Relaxed structures: Pna21 MgGeN2(100) on Pmc21 ScAlN2(110) [wurtzite (10-10)]

1 cell of MgGeN2(100) on 1 of ScAlN2(110), with [001] along [001]; the film is strained by +2.9% and −4.4% in the plane and +0.0% along its normal. The learned potential PET-MAD placed the film on the substrate, for up to three pairs of terminations. DFT then relaxed up to 6 Å on each side of the interface, with the rest of the substrate held and the rest of the film rigid, and the same atoms of each slab alone.

The interface (14 Al, 14 Ge, 14 Mg, 56 N and 14 Sc atoms), relaxed in r2SCAN+rVV10:
112
Lattice="4.9339 0 0 0 6.7844 0 0 0 51.2" pbc="T T F"
Sc 2.516 4.677 6.749
N 4.404 1.122 6.866
N 4.497 4.73 6.908
Al 2.668 1.223 7.231
Sc 4.923 2.88 7.739
Al 0.035 6.357 7.715
N 1.935 6.409 7.682
N 2.164 2.896 7.843
Sc 2.455 6.293 9.709
N 4.607 6.376 9.678
N 4.436 2.754 9.767
Al 2.566 2.873 9.761
Al 0.078 1.21 10.641
N 1.969 1.298 10.571
N 2.157 4.477 10.728
Sc 4.924 4.517 10.684
N 4.626 1.225 12.545
Sc 2.464 1.184 12.569
Al 2.559 4.495 12.614
N 4.437 4.391 12.672
Al 0.092 2.847 13.54
N 1.97 2.951 13.481
N 2.159 6.117 13.608
Sc 4.931 6.158 13.585
N 4.626 2.852 15.442
Sc 2.464 2.81 15.465
Al 2.559 6.121 15.511
N 4.437 6.018 15.569
Al 0.092 4.473 16.436
N 1.97 4.577 16.378
N 2.159 0.959 16.505
Sc 4.931 1 16.481
N 4.626 4.478 18.338
Al 2.559 0.963 18.407
Sc 2.464 4.436 18.362
N 4.437 0.86 18.465
Al 0.092 6.1 19.332
N 1.97 6.203 19.274
N 2.159 2.585 19.401
Sc 4.931 2.627 19.378
N 4.62 6.101 21.248
N 4.437 2.507 21.341
Al 2.558 2.591 21.281
Sc 2.448 6.057 21.276
Al 0.093 0.965 22.198
N 1.973 1.056 22.155
N 2.139 4.173 22.291
Sc 4.921 4.249 22.285
Sc 2.46 1.018 24.138
N 4.623 1.066 24.075
Al 2.543 4.285 24.179
N 4.414 4.15 24.282
N 2.128 5.943 24.92
Al 0.063 2.611 25.117
Sc 0.003 6.008 25.058
N 1.941 2.8 25.246
N 4.4 2.489 26.956
Ge 2.532 2.656 27.011
Mg 2.483 6.024 26.979
N 4.582 6.149 27.047
N 1.936 1.1 27.772
Ge 0.094 0.926 27.86
Mg 0.016 4.34 27.91
N 2.108 4.191 27.979
N 4.571 0.895 29.678
Mg 2.489 0.997 29.749
Ge 2.558 4.354 29.791
N 4.395 4.498 29.896
N 1.926 5.934 30.5
Ge 0.087 6.093 30.589
Mg 0.031 2.674 30.668
N 2.098 2.811 30.735
N 4.559 6.211 32.406
Ge 2.561 2.689 32.537
Mg 2.487 6.056 32.494
N 4.398 2.541 32.624
Ge 0.093 0.97 33.346
N 1.931 1.119 33.26
Mg 0.021 4.389 33.387
N 2.093 4.233 33.475
N 4.559 0.842 35.153
Mg 2.488 0.997 35.241
Ge 2.56 4.363 35.282
N 4.398 4.511 35.367
N 1.931 5.933 36.004
Mg 0.02 2.663 36.133
Ge 0.094 6.081 36.09
N 2.092 2.819 36.222
N 4.559 6.211 37.897
Ge 2.561 2.689 38.028
Mg 2.487 6.056 37.985
N 4.398 2.541 38.115
Ge 0.093 0.97 38.837
N 1.931 1.119 38.751
Mg 0.021 4.389 38.877
N 2.093 4.233 38.966
N 4.568 0.844 40.655
Mg 2.49 0.997 40.742
Ge 2.539 4.351 40.778
N 4.38 4.51 40.844
N 1.933 5.936 41.491
Ge 0.107 6.057 41.539
Mg 0.014 2.699 41.572
N 2.106 2.8 41.704
N 4.559 6.198 43.392
Mg 2.496 6.015 43.539
N 4.372 2.59 43.605
Ge 2.513 2.796 43.583
Ge 0.207 1.031 43.946
N 1.939 1.118 44.176
Mg 0.086 4.383 44.398
N 2.112 4.286 44.468

The strained slab of Pna21 MgGeN2(100) alone (14 Ge, 14 Mg and 28 N atoms), relaxed in r2SCAN+rVV10:
56
Lattice="4.9339 0 0 0 6.7844 0 0 0 30.72" pbc="T T F"
Mg 2.552 6.06 6.641
N 4.577 6.153 6.575
N 4.409 2.546 6.891
Ge 2.672 2.629 7.085
N 1.907 1.066 7.442
Ge 0.047 0.86 7.458
Mg 0.029 4.428 7.505
N 2.087 4.248 7.652
N 4.577 0.858 9.344
Mg 2.49 0.961 9.465
Ge 2.575 4.381 9.498
N 4.403 4.505 9.556
N 1.92 5.931 10.198
Mg 0.023 2.66 10.3
Ge 0.077 6.092 10.263
N 2.103 2.812 10.392
N 4.561 6.208 12.078
Ge 2.563 2.685 12.21
Mg 2.489 6.052 12.167
N 4.401 2.537 12.296
N 1.933 1.116 12.932
Ge 0.095 0.967 13.019
N 2.095 4.23 13.148
Mg 0.023 4.386 13.059
N 4.561 0.838 14.825
Mg 2.49 0.993 14.914
Ge 2.562 4.359 14.954
N 4.4 4.508 15.04
N 1.934 5.929 15.677
Mg 0.022 2.66 15.806
Ge 0.096 6.078 15.762
N 2.094 2.816 15.894
N 4.561 6.208 17.569
Ge 2.563 2.685 17.701
Mg 2.489 6.052 17.657
N 4.401 2.537 17.787
N 1.933 1.116 18.423
Ge 0.095 0.967 18.51
Mg 0.023 4.386 18.55
N 2.095 4.23 18.639
N 4.57 0.84 20.328
Mg 2.492 0.993 20.415
Ge 2.541 4.347 20.451
N 4.383 4.507 20.516
Mg 0.016 2.696 21.245
N 1.936 5.932 21.163
Ge 0.109 6.053 21.212
N 2.108 2.797 21.376
N 4.561 6.194 23.065
Mg 2.498 6.011 23.212
N 4.374 2.587 23.277
Ge 2.515 2.792 23.256
Ge 0.21 1.027 23.618
N 1.941 1.115 23.848
N 2.114 4.283 24.14
Mg 0.088 4.38 24.07
